Relaxed crystal structures

CsAmCl3 (P4/mbm), relaxed in r2SCAN+rVV10:
{"group": "P4/mbm", "cell": {"a": 7.732, "c": 5.69}, "sites": [["Cs", "2c", 0, 0.5, 0.5], ["Am", "2a", 0, 0, 0], ["Cl", "2b", 0, 0, 0.5], ["Cl", "4g", 0.1873, 0.6873, 0]]}

KMgCl3 (P4/mbm), relaxed in r2SCAN+rVV10:
{"group": "P4/mbm", "cell": {"a": 6.858, "c": 5.037}, "sites": [["K", "2c", 0, 0.5, 0.5], ["Mg", "2a", 0, 0, 0], ["Cl", "2b", 0, 0, 0.5], ["Cl", "4g", 0.1987, 0.6987, 0]]}

RbMgBr3 (P4/mbm), relaxed in r2SCAN+rVV10:
{"group": "P4/mbm", "cell": {"a": 7.39, "c": 5.395}, "sites": [["Rb", "2c", 0, 0.5, 0.5], ["Mg", "2a", 0, 0, 0], ["Br", "2b", 0, 0, 0.5], ["Br", "4g", 0.2096, 0.7096, 0]]}

CsCaCl3 (I4/mcm), relaxed in r2SCAN+rVV10:
{"group": "I4/mcm", "cell": {"a": 7.58, "c": 10.749}, "sites": [["Cs", "4b", 0, 0.5, 0.25], ["Ca", "4c", 0, 0, 0], ["Cl", "4a", 0, 0, 0.25], ["Cl", "8h", 0.235, 0.735, 0]]}

CsBaH3 (P4/mbm), relaxed in r2SCAN+rVV10:
{"group": "P4/mbm", "cell": {"a": 7.155, "c": 5.224}, "sites": [["Cs", "2c", 0, 0.5, 0.5], ["Ba", "2a", 0, 0, 0], ["H", "2b", 0, 0, 0.5], ["H", "4g", 0.1897, 0.6897, 0]]}

Li3HS (P4/mbm), relaxed in r2SCAN+rVV10:
{"group": "P4/mbm", "cell": {"a": 5.36, "c": 3.812}, "sites": [["S", "2c", 0, 0.5, 0.5], ["H", "2a", 0, 0, 0], ["Li", "2b", 0, 0, 0.5], ["Li", "4g", 0.2176, 0.7176, 0]]}

Li2MgPH (P4/mbm), relaxed in r2SCAN+rVV10:
{"group": "P4/mbm", "cell": {"a": 5.424, "c": 4.2}, "sites": [["P", "2c", 0, 0.5, 0.5], ["H", "2a", 0, 0, 0], ["Mg", "2b", 0, 0, 0.5], ["Li", "4g", 0.1928, 0.6928, 0]]}

LiRaCl3 (P4/mbm), relaxed in r2SCAN+rVV10:
{"group": "P4/mbm", "cell": {"a": 6.911, "c": 4.924}, "sites": [["Ra", "2c", 0, 0.5, 0.5], ["Li", "2a", 0, 0, 0], ["Cl", "2b", 0, 0, 0.5], ["Cl", "4g", 0.23, 0.73, 0]]}

LiRaCl3 (P4/mbm), relaxed in HSE06:
{"group": "P4/mbm", "cell": {"a": 6.977, "c": 5.058}, "sites": [["Ra", "2c", 0, 0.5, 0.5], ["Li", "2a", 0, 0, 0], ["Cl", "2b", 0, 0, 0.5], ["Cl", "4g", 0.2076, 0.7076, 0]]}

LiBaCl3 (P4/mbm), relaxed in HSE06:
{"group": "P4/mbm", "cell": {"a": 6.898, "c": 5.025}, "sites": [["Ba", "2c", 0, 0.5, 0.5], ["Li", "2a", 0, 0, 0], ["Cl", "2b", 0, 0, 0.5], ["Cl", "4g", 0.1938, 0.6938, 0]]}
